Relaxed structures from a DFT study of these cases:
- tetrakis(ethylmethylamido)hafnium adsorbed on a full inhibitor layer of butylphosphonic acid (bound by BuPO3H2 → PC4H10O3* + ½ H2; 5.7 per nm²) on bare Ru(0001)
- the reaction [C4H10O3P]H* + Hf(NEtMe)4 → [C4H10O3P]Hf(NEtMe)3* + HNEtMe (Hf(NEtMe)4 = tetrakis(ethylmethylamido)hafnium) at a full inhibitor layer of butylphosphonic acid (bound by BuPO3H2 → PC4H10O3* + ½ H2; 5.7 per nm²) on bare Ru(0001)
- the reaction Hf(NEtMe)4 → Hf(NEtMe)3* + NEtMe* (Hf(NEtMe)4 = tetrakis(ethylmethylamido)hafnium) at a full inhibitor layer of butylphosphonic acid (bound by BuPO3H2 → PC4H10O3* + ½ H2; 5.7 per nm²) on bare Ru(0001)
- the reaction Hf(NEtMe)4 → C12H31HfN4* + H* (by C-H scission; Hf(NEtMe)4 = tetrakis(ethylmethylamido)hafnium) at a full inhibitor layer of butylphosphonic acid (bound by BuPO3H2 → PC4H10O3* + ½ H2; 5.7 per nm²) on bare Ru(0001)
- tetrakis(ethylmethylamido)hafnium adsorbed on a full inhibitor layer of butylphosphonic acid (bound by BuPO3H2 → PC4H10O3* + ½ H2; 5.7 per nm²), less one molecule per cell, on bare Ru(0001)
- the reaction [C4H10O3P]H* + Hf(NEtMe)4 → [C4H10O3P]Hf(NEtMe)3* + HNEtMe (Hf(NEtMe)4 = tetrakis(ethylmethylamido)hafnium) at a full inhibitor layer of butylphosphonic acid (bound by BuPO3H2 → PC4H10O3* + ½ H2; 5.7 per nm²), less one molecule per cell, on bare Ru(0001)
- the reaction Hf(NEtMe)4 → C12H31HfN4* + H* (by C-H scission; Hf(NEtMe)4 = tetrakis(ethylmethylamido)hafnium) at a full inhibitor layer of butylphosphonic acid (bound by BuPO3H2 → PC4H10O3* + ½ H2; 5.7 per nm²), less one molecule per cell, on bare Ru(0001)
- the reaction Hf(NEtMe)4 → Hf(NEtMe)3* + NEtMe* (Hf(NEtMe)4 = tetrakis(ethylmethylamido)hafnium) at a full inhibitor layer of butylphosphonic acid (bound by BuPO3H2 → PC4H10O3* + ½ H2; 5.7 per nm²), less one molecule per cell, on bare Ru(0001)

They can include metastable forms and reference structures, such as a clean host or a free molecule. Learned potentials proposed many of the starting structures, and made any amorphous part.

A slab (C44H112HfN4O24P8Ru100), relaxed in r2SCAN+rVV10 with the first 50 atoms held:
293
Lattice="13.485 0 0 -6.7425 11.6784 0 0 0 35" pbc="T T F"
Ru 0 1.557 6
Ru 2.697 1.557 6
Ru 5.394 1.557 6
Ru 8.091 1.557 6
Ru 10.788 1.557 6
Ru -1.349 3.893 6
Ru 1.348 3.893 6
Ru 4.045 3.893 6
Ru 6.742 3.893 6
Ru 9.439 3.893 6
Ru -2.697 6.229 6
Ru 0 6.229 6
Ru 2.697 6.229 6
Ru 5.394 6.229 6
Ru 8.091 6.229 6
Ru -4.046 8.564 6
Ru -1.349 8.564 6
Ru 1.348 8.564 6
Ru 4.045 8.564 6
Ru 6.742 8.564 6
Ru -5.394 10.9 6
Ru -2.697 10.9 6
Ru 0 10.9 6
Ru 2.697 10.9 6
Ru 5.394 10.9 6
Ru 1.348 0.779 8.126
Ru 4.045 0.779 8.126
Ru 6.742 0.779 8.126
Ru 9.439 0.779 8.126
Ru 12.136 0.779 8.126
Ru 0 3.114 8.126
Ru 2.697 3.114 8.126
Ru 5.394 3.114 8.126
Ru 8.091 3.114 8.126
Ru 10.788 3.114 8.126
Ru -1.349 5.45 8.126
Ru 1.348 5.45 8.126
Ru 4.045 5.45 8.126
Ru 6.742 5.45 8.126
Ru 9.439 5.45 8.126
Ru -2.697 7.786 8.126
Ru 0 7.786 8.126
Ru 2.697 7.786 8.126
Ru 5.394 7.786 8.126
Ru 8.091 7.786 8.126
Ru -4.046 10.121 8.126
Ru -1.349 10.121 8.126
Ru 1.348 10.121 8.126
Ru 4.045 10.121 8.126
Ru 6.742 10.121 8.126
Ru 5.403 1.552 10.249
Ru 10.779 1.551 10.241
Ru 0 6.226 10.237
Ru 0.003 1.563 10.254
Ru 2.702 1.561 10.26
Ru 8.099 1.559 10.265
Ru -1.354 3.892 10.253
Ru 1.342 3.895 10.259
Ru 4.044 3.891 10.256
Ru 6.747 3.896 10.263
Ru 9.434 3.899 10.256
Ru -2.704 6.226 10.254
Ru 2.696 6.228 10.255
Ru 5.398 6.23 10.251
Ru 8.091 6.233 10.251
Ru -4.053 8.563 10.263
Ru -1.35 8.563 10.253
Ru 1.351 8.562 10.276
Ru 4.047 8.572 10.255
Ru 6.743 8.565 10.263
Ru -5.397 10.9 10.263
Ru -2.693 10.896 10.256
Ru 0.021 10.887 10.274
Ru 2.696 10.889 10.284
Ru 5.394 10.9 10.264
Ru 1.364 0.79 12.294
Ru 4.07 0.779 12.277
Ru 6.755 0.767 12.286
Ru 9.437 0.773 12.312
Ru 12.125 0.817 12.264
Ru -0.044 3.13 12.295
Ru 2.682 3.129 12.291
Ru 5.382 3.108 12.276
Ru 8.112 3.137 12.306
Ru 10.771 3.152 12.268
Ru -1.393 5.433 12.266
Ru 4.045 5.446 12.292
Ru 9.468 5.438 12.273
Ru 1.335 5.464 12.285
Ru 6.749 5.453 12.311
Ru -0.033 7.748 12.281
Ru -2.719 7.762 12.291
Ru 2.743 7.777 12.289
Ru 5.398 7.794 12.254
Ru 8.076 7.782 12.317
Ru -4.047 10.128 12.289
Ru -1.325 10.117 12.284
Ru 4.075 10.116 12.326
Ru 6.739 10.122 12.31
Ru 1.373 10.064 12.365
O 12.022 0.93 14.327
O 4.131 0.743 14.386
O 9.287 0.743 14.448
O 8.221 3.086 14.442
O 5.289 3.15 14.375
O -0.194 3.322 14.446
O 6.589 5.325 14.44
O 1.269 5.427 14.421
O -0.362 7.566 14.362
O 8.09 7.918 14.427
O -1.228 10.023 14.371
O -4.001 10.218 14.45
O 6.797 0.951 14.51
O 4.076 5.383 14.497
O 3.275 7.714 14.489
O 4.285 10.185 14.515
O 1.629 0.749 14.554
H 2.05 2.168 14.624
O 2.332 3.153 14.568
O -2.747 7.99 14.582
H -3.435 8.713 14.646
H 6.015 1.546 14.655
H 3.587 6.745 14.693
O 1.554 9.524 14.672
O 6.687 10.552 14.7
H -6.104 11.292 14.678
P 8.196 1.658 14.939
P 5.325 4.58 14.915
P -1.293 8.619 14.916
P -3.792 11.652 14.925
P 1.038 4.025 14.956
P 5.257 11.249 14.973
H 5.604 8.515 15.089
H 1.196 6.644 15.445
P 2.277 8.489 15.465
H 7.486 5.655 15.601
P 7.514 7.703 15.775
O 5.939 7.93 15.797
O 1.486 7.308 16.14
O 7.782 6.28 16.357
H -0.995 1.947 16.565
C 8.121 1.681 16.733
C 1.08 4.11 16.75
C 5.418 4.369 16.709
C -1.212 8.739 16.716
H -5.512 9.778 16.72
H -1.022 10.896 16.727
C -3.718 11.648 16.724
C 5.156 11.575 16.744
H 3.183 2.125 16.822
H -0.348 5.738 16.821
H 4.144 8.99 16.843
H 10.847 0.12 16.949
H 4.865 3.451 16.914
H 8.794 3.718 16.919
H 6.472 4.134 16.897
C 3.072 9.16 16.934
H 2.91 10.236 16.868
H 0.321 0.884 16.987
H 7.073 1.857 17.001
H 2.029 4.612 16.975
H -4.208 8.627 16.976
C 8.194 8.76 17.032
H -3.133 10.786 17.048
H 8.364 0.675 17.092
H 1.158 3.091 17.141
H -0.649 7.876 17.075
H -2.234 8.62 17.089
H 0.46 10.066 17.051
H -4.738 11.471 17.073
C 12.748 1.086 17.188
H 10.058 2.541 17.166
H 5.139 6.464 17.231
H 4.637 1.277 17.289
C -0.612 10.037 17.264
H 5.41 10.665 17.294
C 3.545 1.249 17.369
C 9.002 2.746 17.379
H -0.968 4.226 17.438
C -0.076 4.861 17.415
C 4.964 5.477 17.66
H 3.881 5.403 17.816
H 1.484 8.636 18.32
C 2.576 8.623 18.276
H 2.866 7.574 18.384
C 7.692 8.482 18.448
H 7.601 7.406 18.609
H 6.685 8.901 18.567
C 12.56 1.413 18.669
C 3.103 1.329 18.826
H 11.511 1.676 18.848
C 0.309 5.3 18.827
H 6.755 5.55 18.826
H 1.236 5.882 18.761
C -0.865 10.16 18.764
H 6.156 0.631 18.925
H 2.008 1.348 18.852
H -0.345 2.311 18.908
C 8.771 2.829 18.882
H -1.948 10.173 18.942
C 5.687 5.376 19.001
H -0.953 7.053 18.979
H 7.703 2.994 19.069
H 3.363 3.467 19.076
H 9.332 4.91 19.094
H 3.404 0.411 19.345
H 9.011 1.865 19.348
H -0.497 9.261 19.271
H -4.689 10.119 19.318
H 2.937 10.496 19.266
H 0.858 11.371 19.289
H 10.653 3.773 19.359
H 0.547 4.413 19.429
H 5.614 4.354 19.383
H -3.887 8.566 19.423
C 3.132 9.43 19.441
C -0.23 11.39 19.396
H -6.252 11.614 19.4
C 9.585 3.938 19.529
C -0.757 6.13 19.526
C -4.864 9.056 19.511
H 4.223 9.327 19.469
H 5.552 11.106 19.525
C 12.963 0.287 19.613
C 3.645 2.533 19.572
H 4.735 2.497 19.623
H -1.703 5.591 19.598
H 5.189 7.374 19.673
C 5.149 6.346 20.039
H 4.105 6.121 20.273
H -0.451 6.403 20.539
H -0.456 11.454 20.463
H 3.269 2.571 20.596
H 9.429 3.989 20.61
H 12.937 0.613 20.655
C 2.534 9.007 20.775
H 1.456 9.192 20.791
H 10.439 0.176 20.911
H 2.688 7.94 20.949
C 8.073 8.861 20.917
H 5.716 6.304 20.972
H 7.111 9.369 21.035
H 7.913 7.8 21.123
H 6.463 2.3 21.344
H 10.359 1.833 21.492
H -1.666 4.235 21.515
H 7.281 3.83 21.612
H 2.978 9.549 21.611
C 10.104 0.797 21.742
H -4.73 9.252 21.674
H 9.016 0.721 21.804
H 4.827 4.136 21.759
H -3.401 5.984 21.881
C 6.68 3.063 22.112
C 5.369 3.683 22.59
C -1.737 4.049 22.596
H -1.443 3.014 22.783
H 11.867 0.344 22.891
H 6.726 0.502 22.913
C 10.052 5.7 22.948
C 10.771 0.358 23.035
H 4.715 2.935 23.042
H 7.895 5.457 22.986
N 10.411 4.303 23.102
H -0.994 4.699 23.083
N 7.467 2.475 23.177
H 5.566 4.455 23.337
H 3.749 10.991 23.253
H -2.683 6.337 23.447
H 8.446 7.072 23.417
C 8.677 6.011 23.515
C 6.883 1.253 23.705
Hf 9.268 2.881 24.044
N 10.439 1.206 24.162
H 5.919 1.415 24.205
H 7.55 0.796 24.448
H 8.62 5.75 24.576
H 12.164 0.694 25.28
C 11.067 0.723 25.376
H 3.998 11.379 25.623
H 6.872 3.029 25.994
N 8.91 3.424 25.97
H 10.84 4.239 26.1
H 10.819 1.364 26.223
C 7.664 3.288 26.704
C 9.959 4.076 26.73
H 7.382 4.26 27.142
H 9.635 5.06 27.104
H 7.958 1.257 27.388
H 10.29 3.489 27.598
C 7.708 2.234 27.808
H 6.741 2.158 28.309
H 8.455 2.476 28.567

A slab (C32H80O24P8Ru100), relaxed in r2SCAN+rVV10 with the first 50 atoms held:
244
Lattice="13.485 0 0 -6.7425 11.6784 0 0 0 30" pbc="T T F"
Ru 0 1.557 6
Ru 2.697 1.557 6
Ru 5.394 1.557 6
Ru 8.091 1.557 6
Ru 10.788 1.557 6
Ru -1.349 3.893 6
Ru 1.348 3.893 6
Ru 4.045 3.893 6
Ru 6.742 3.893 6
Ru 9.439 3.893 6
Ru -2.697 6.229 6
Ru 0 6.229 6
Ru 2.697 6.229 6
Ru 5.394 6.229 6
Ru 8.091 6.229 6
Ru -4.046 8.564 6
Ru -1.349 8.564 6
Ru 1.348 8.564 6
Ru 4.045 8.564 6
Ru 6.742 8.564 6
Ru -5.394 10.9 6
Ru -2.697 10.9 6
Ru 0 10.9 6
Ru 2.697 10.9 6
Ru 5.394 10.9 6
Ru 1.348 0.779 8.126
Ru 4.045 0.779 8.126
Ru 6.742 0.779 8.126
Ru 9.439 0.779 8.126
Ru 12.136 0.779 8.126
Ru 0 3.114 8.126
Ru 2.697 3.114 8.126
Ru 5.394 3.114 8.126
Ru 8.091 3.114 8.126
Ru 10.788 3.114 8.126
Ru -1.349 5.45 8.126
Ru 1.348 5.45 8.126
Ru 4.045 5.45 8.126
Ru 6.742 5.45 8.126
Ru 9.439 5.45 8.126
Ru -2.697 7.786 8.126
Ru 0 7.786 8.126
Ru 2.697 7.786 8.126
Ru 5.394 7.786 8.126
Ru 8.091 7.786 8.126
Ru -4.046 10.121 8.126
Ru -1.349 10.121 8.126
Ru 1.348 10.121 8.126
Ru 4.045 10.121 8.126
Ru 6.742 10.121 8.126
Ru 5.403 1.552 10.249
Ru 10.779 1.551 10.241
Ru 0 6.226 10.237
Ru 0.004 1.563 10.254
Ru 2.702 1.561 10.26
Ru 8.099 1.558 10.265
Ru -1.354 3.891 10.253
Ru 1.342 3.896 10.259
Ru 4.044 3.891 10.256
Ru 6.747 3.896 10.263
Ru 9.434 3.899 10.256
Ru -2.704 6.225 10.253
Ru 2.696 6.228 10.254
Ru 5.398 6.23 10.251
Ru 8.091 6.233 10.251
Ru -4.054 8.563 10.263
Ru -1.35 8.563 10.254
Ru 1.35 8.562 10.277
Ru 4.047 8.572 10.255
Ru 6.744 8.566 10.264
Ru -5.396 10.9 10.264
Ru -2.693 10.896 10.257
Ru 0.02 10.887 10.276
Ru 2.696 10.889 10.284
Ru 5.394 10.9 10.265
Ru 1.365 0.79 12.295
Ru 4.071 0.78 12.278
Ru 6.755 0.766 12.286
Ru 9.437 0.773 12.312
Ru 12.125 0.818 12.262
Ru -0.043 3.131 12.295
Ru 2.683 3.129 12.289
Ru 5.383 3.109 12.276
Ru 8.112 3.137 12.305
Ru 10.771 3.151 12.268
Ru -1.392 5.432 12.266
Ru 4.045 5.447 12.291
Ru 9.467 5.438 12.272
Ru 1.335 5.466 12.284
Ru 6.75 5.454 12.31
Ru -0.033 7.747 12.281
Ru -2.72 7.76 12.288
Ru 2.743 7.778 12.288
Ru 5.398 7.794 12.254
Ru 8.076 7.783 12.318
Ru -4.047 10.129 12.291
Ru -1.325 10.115 12.288
Ru 4.076 10.117 12.327
Ru 6.739 10.123 12.311
Ru 1.373 10.062 12.367
O 12.02 0.938 14.324
O 4.136 0.742 14.389
O 8.215 3.084 14.44
O 5.29 3.152 14.374
O -0.185 3.326 14.449
O 6.592 5.326 14.438
O 1.278 5.434 14.424
O -0.366 7.555 14.364
O 8.086 7.93 14.432
O -1.235 10.011 14.38
O 9.287 0.744 14.452
O 6.798 0.943 14.512
O 4.077 5.388 14.492
O 3.263 7.72 14.489
O -3.999 10.218 14.451
O 4.29 10.19 14.522
O 1.634 0.752 14.557
H 2.061 2.173 14.62
O 2.343 3.157 14.559
O -2.755 7.973 14.574
H -3.449 8.689 14.646
H 6.009 1.528 14.66
H 3.578 6.755 14.695
O 1.547 9.532 14.662
O 6.688 10.561 14.706
H -6.101 11.3 14.682
P 8.193 1.656 14.938
P 5.325 4.583 14.91
P -1.303 8.603 14.917
P -3.789 11.652 14.927
P 1.05 4.03 14.951
P 5.259 11.26 14.976
H 5.581 8.542 15.076
H 1.186 6.663 15.461
P 2.27 8.504 15.463
H 7.47 5.671 15.604
P 7.487 7.719 15.772
O 5.911 7.932 15.767
O 1.48 7.33 16.151
O 7.754 6.299 16.363
H -0.91 1.946 16.507
C 8.123 1.689 16.733
C 1.112 4.105 16.744
C 5.412 4.379 16.705
C -1.238 8.709 16.719
H -5.557 9.798 16.718
H -1.041 10.863 16.746
C -3.713 11.64 16.727
C 5.16 11.604 16.745
H -0.335 5.719 16.844
H 4.145 9.016 16.819
H 2.919 10.267 16.834
H 10.855 0.175 16.942
H 3.185 2.115 16.854
H 4.87 3.454 16.91
H 8.762 3.736 16.895
H 6.467 4.16 16.903
C 3.075 9.192 16.919
H 0.349 0.853 17.02
H 7.074 1.858 17.005
H 2.068 4.599 16.954
H -4.264 8.646 17.021
C 8.136 8.781 17.041
H 0.441 10.028 17.05
H -3.132 10.772 17.044
H 8.379 0.69 17.101
H 10.051 2.586 17.127
H 1.192 3.084 17.128
H -0.689 7.839 17.084
H -2.266 8.602 17.081
H -4.733 11.463 17.075
C 12.778 1.103 17.173
H 5.118 6.472 17.233
H 4.645 1.264 17.294
C -0.629 9.998 17.273
H 5.391 10.698 17.31
C 3.553 1.232 17.385
C 8.996 2.773 17.359
C -0.025 4.857 17.441
H -0.906 4.211 17.517
C 4.934 5.482 17.65
H 3.848 5.405 17.779
C 2.6 8.683 18.279
H 2.875 7.631 18.396
C 7.589 8.513 18.442
H 1.51 8.717 18.35
H 6.568 8.907 18.515
C 12.554 1.507 18.63
H 7.518 7.437 18.618
H 11.52 1.85 18.747
H 1.289 5.993 18.677
C 3.129 1.292 18.849
C 0.431 5.328 18.82
C -0.867 10.113 18.775
H 6.152 0.582 18.917
H 2.033 1.307 18.888
H -0.299 2.374 18.854
C 8.791 2.871 18.865
H 6.685 5.59 18.875
H 9.279 4.974 19.005
C 5.622 5.363 19.008
H -1.949 10.121 18.964
H 7.72 2.993 19.069
H 3.401 3.426 19.109
H -1.061 6.883 19.063
H 3.029 10.567 19.229
H 9.082 1.926 19.342
H 10.638 3.896 19.303
H 5.582 4.325 19.345
H -0.49 9.213 19.274
H -4.858 10.191 19.31
H 0.857 11.327 19.278
H 3.437 0.368 19.352
H 0.805 4.466 19.388
H 4.295 9.374 19.402
C 3.206 9.499 19.413
C -0.229 11.347 19.396
H 0.354 -0.001 19.52
C 9.567 4.028 19.472
H -4.034 8.658 19.494
C -5.023 9.131 19.528
H 5.386 11.26 19.548
C 12.833 0.408 19.646
H 4.772 2.447 19.64
C 3.681 2.49 19.599
C -0.641 6.047 19.626
H 5.058 7.312 19.777
H -1.466 5.381 19.882
C 5.009 6.26 20.069
H 3.954 6.009 20.22
H 9.405 4.113 20.548
H -0.447 11.421 20.463
H 3.312 2.527 20.627
H -0.234 6.445 20.558
H 12.755 0.785 20.668
C 2.655 9.115 20.778
H 1.577 9.29 20.822
C 7.859 8.97 20.915
H 5.515 6.159 21.031
H 2.827 8.056 20.985
H 6.883 9.459 20.974
H 7.713 7.914 21.155
H 3.12 9.693 21.579
H -4.988 9.404 21.686

A slab (C32H80O24P8Ru100), relaxed in r2SCAN+rVV10 with the first 50 atoms held:
244
Lattice="13.485 0 0 -6.7425 11.6784 0 0 0 30" pbc="T T F"
Ru 0 1.557 6
Ru 2.697 1.557 6
Ru 5.394 1.557 6
Ru 8.091 1.557 6
Ru 10.788 1.557 6
Ru -1.349 3.893 6
Ru 1.348 3.893 6
Ru 4.045 3.893 6
Ru 6.742 3.893 6
Ru 9.439 3.893 6
Ru -2.697 6.229 6
Ru 0 6.229 6
Ru 2.697 6.229 6
Ru 5.394 6.229 6
Ru 8.091 6.229 6
Ru -4.046 8.564 6
Ru -1.349 8.564 6
Ru 1.348 8.564 6
Ru 4.045 8.564 6
Ru 6.742 8.564 6
Ru -5.394 10.9 6
Ru -2.697 10.9 6
Ru 0 10.9 6
Ru 2.697 10.9 6
Ru 5.394 10.9 6
Ru 1.348 0.779 8.126
Ru 4.045 0.779 8.126
Ru 6.742 0.779 8.126
Ru 9.439 0.779 8.126
Ru 12.136 0.779 8.126
Ru 0 3.114 8.126
Ru 2.697 3.114 8.126
Ru 5.394 3.114 8.126
Ru 8.091 3.114 8.126
Ru 10.788 3.114 8.126
Ru -1.349 5.45 8.126
Ru 1.348 5.45 8.126
Ru 4.045 5.45 8.126
Ru 6.742 5.45 8.126
Ru 9.439 5.45 8.126
Ru -2.697 7.786 8.126
Ru 0 7.786 8.126
Ru 2.697 7.786 8.126
Ru 5.394 7.786 8.126
Ru 8.091 7.786 8.126
Ru -4.046 10.121 8.126
Ru -1.349 10.121 8.126
Ru 1.348 10.121 8.126
Ru 4.045 10.121 8.126
Ru 6.742 10.121 8.126
Ru 0.001 1.554 10.245
Ru 10.784 1.556 10.235
Ru -1.354 3.894 10.246
Ru 0.004 6.23 10.244
Ru 2.695 1.565 10.26
Ru 5.397 1.562 10.25
Ru 8.093 1.567 10.261
Ru 1.35 3.899 10.259
Ru 4.038 3.893 10.269
Ru 6.752 3.891 10.277
Ru 9.429 3.896 10.27
Ru -2.702 6.224 10.257
Ru 2.692 6.234 10.264
Ru 5.401 6.226 10.257
Ru 8.092 6.229 10.255
Ru -4.048 8.558 10.264
Ru -1.347 8.565 10.26
Ru 1.351 8.563 10.262
Ru 4.046 8.56 10.258
Ru 6.745 8.564 10.268
Ru -5.395 10.894 10.27
Ru -2.691 10.894 10.259
Ru 0.006 10.899 10.258
Ru 2.704 10.892 10.253
Ru 5.397 10.893 10.259
Ru 1.348 0.784 12.296
Ru 4.049 0.788 12.261
Ru 6.735 0.778 12.28
Ru 9.441 0.763 12.275
Ru 12.119 0.8 12.268
Ru -0.029 3.108 12.259
Ru 2.673 3.119 12.322
Ru 5.378 3.109 12.295
Ru 10.78 3.15 12.272
Ru -1.386 5.431 12.268
Ru 6.761 5.436 12.314
Ru 9.469 5.432 12.281
Ru 1.328 5.461 12.305
Ru 4.046 5.467 12.289
Ru -2.686 7.764 12.295
Ru -0.005 7.77 12.291
Ru 2.708 7.804 12.319
Ru 5.401 7.778 12.263
Ru 8.093 7.777 12.316
Ru -4.035 10.12 12.291
Ru -1.312 10.131 12.304
Ru 1.369 10.113 12.275
Ru 4.054 10.096 12.307
Ru 6.743 10.12 12.328
Ru 8.11 3.109 12.353
O 9.318 0.611 14.346
O 4.018 0.814 14.324
O 12.017 0.798 14.32
O -0.037 3.13 14.288
O 6.65 5.201 14.449
O 1.21 5.348 14.419
O -0.13 7.698 14.389
O 8.284 7.886 14.414
O 4.209 10.081 14.419
O 6.777 0.754 14.512
O 8.1 2.863 14.549
O 4.113 5.542 14.475
O -2.56 8.044 14.517
O -1.086 10.102 14.526
O -3.904 10.19 14.45
O 2.491 3.169 14.557
O 5.103 3.233 14.593
O 2.969 7.733 14.589
H -3.26 8.76 14.618
O 6.66 10.392 14.587
O 1.519 0.577 14.665
H 4.131 2.986 14.686
H 3.421 6.826 14.685
H -5.923 11.448 14.682
H -0.19 11.485 14.743
P 1.161 3.873 14.885
P 5.27 11.068 14.89
P -3.791 11.629 14.949
P 8.19 1.412 14.956
P 5.309 4.766 15.001
P -1.129 8.653 14.991
H 5.807 8.484 15.072
H 7.752 5.558 15.632
H 1.206 6.425 15.634
P 7.663 7.644 15.735
O 6.078 7.759 15.672
O 1.536 9.518 15.742
P 2.276 8.257 15.929
H -1.386 3.991 16.071
H -0.676 5.567 16.234
O 8.01 6.233 16.321
O 1.474 6.986 16.428
C 0.697 3.961 16.632
H 4.363 0.411 16.719
H -0.102 1.117 16.689
C 8.325 1.132 16.72
H 11.775 1.761 16.742
C -0.714 4.579 16.699
C 5.116 11.291 16.679
C -3.37 11.623 16.706
H 8.173 0.049 16.823
C 5.395 4.863 16.783
C -1.282 8.446 16.783
H 7.847 9.726 16.8
H -2.358 8.316 16.937
H 4.311 9.01 16.893
H 4.055 11.177 16.918
H 9.377 1.317 16.962
H 5.757 5.872 16.978
H -0.844 7.465 16.98
H -3.224 10.582 17.002
C 12.403 0.961 17.145
H 0.697 2.954 17.05
H 6.196 4.189 17.094
H -4.226 8.718 17.104
C 8.168 8.717 17.069
H 1.412 4.562 17.193
H 3.326 5.266 17.212
C 3.509 8.365 17.233
H 5.652 10.478 17.184
H 6.394 1.932 17.294
H 2.229 1.651 17.359
H 3.938 7.371 17.382
H 3.793 3.61 17.567
C 4.137 4.651 17.614
H -1.075 10.461 17.567
C 2.473 0.645 17.712
C 7.426 1.915 17.668
H 7.765 2.956 17.707
H 1.524 0.111 17.81
C -0.755 9.443 17.809
H 0.334 9.455 17.789
H -2.195 5.346 18.03
C -1.31 4.704 18.102
H 6.504 8.179 18.344
H -1.676 3.728 18.435
C 7.594 8.269 18.417
H 2.474 9.887 18.356
C 2.903 8.893 18.535
C 12.503 1.066 18.663
H 7.972 7.269 18.651
H 0.157 6.154 18.782
H 2.069 8.251 18.845
H 4.065 1.35 18.946
H -0.409 1.96 18.929
H 13.079 0.216 19.045
H 7.028 0.297 18.999
H 4.936 6.034 19.034
H 10.557 0.222 19.121
C 3.17 0.729 19.066
C 7.459 1.299 19.062
H 10.582 1.983 19.051
C 4.43 5.062 19.057
C -0.349 5.255 19.146
H -2.361 9.028 19.178
C -1.263 9.034 19.191
H 7.494 10.202 19.35
H -3.208 11.411 19.342
C 11.153 1.105 19.362
H 8.501 1.156 19.361
H 0.428 4.527 19.386
H -0.969 7.996 19.371
H 4.733 9.651 19.372
H 5.154 4.366 19.489
H 2.489 5.886 19.535
C 7.948 9.226 19.549
H -4.454 9.393 19.553
C 3.918 8.978 19.668
H 4.373 7.993 19.816
H 1.835 2.226 19.889
H 5.693 2.269 19.874
C 3.198 5.16 19.939
H 2.682 4.201 20.008
C 6.744 2.113 20.127
H -0.865 5.502 20.076
C 2.297 1.28 20.182
H 7.203 3.097 20.244
C -0.775 9.903 20.341
H -1.143 10.928 20.255
H 1.489 0.589 20.429
H 11.261 1.144 20.449
H 0.317 9.944 20.366
H 6.426 8.551 20.937
C 7.505 8.715 20.912
H 2.833 10.439 20.85
H 3.457 5.469 20.953
C 3.299 9.457 20.973
H 2.876 1.457 21.091
H 6.776 1.613 21.097
H 7.99 7.764 21.146
H 2.525 8.763 21.312
H -1.116 9.509 21.3
H 7.756 9.422 21.704
H 4.045 9.54 21.767
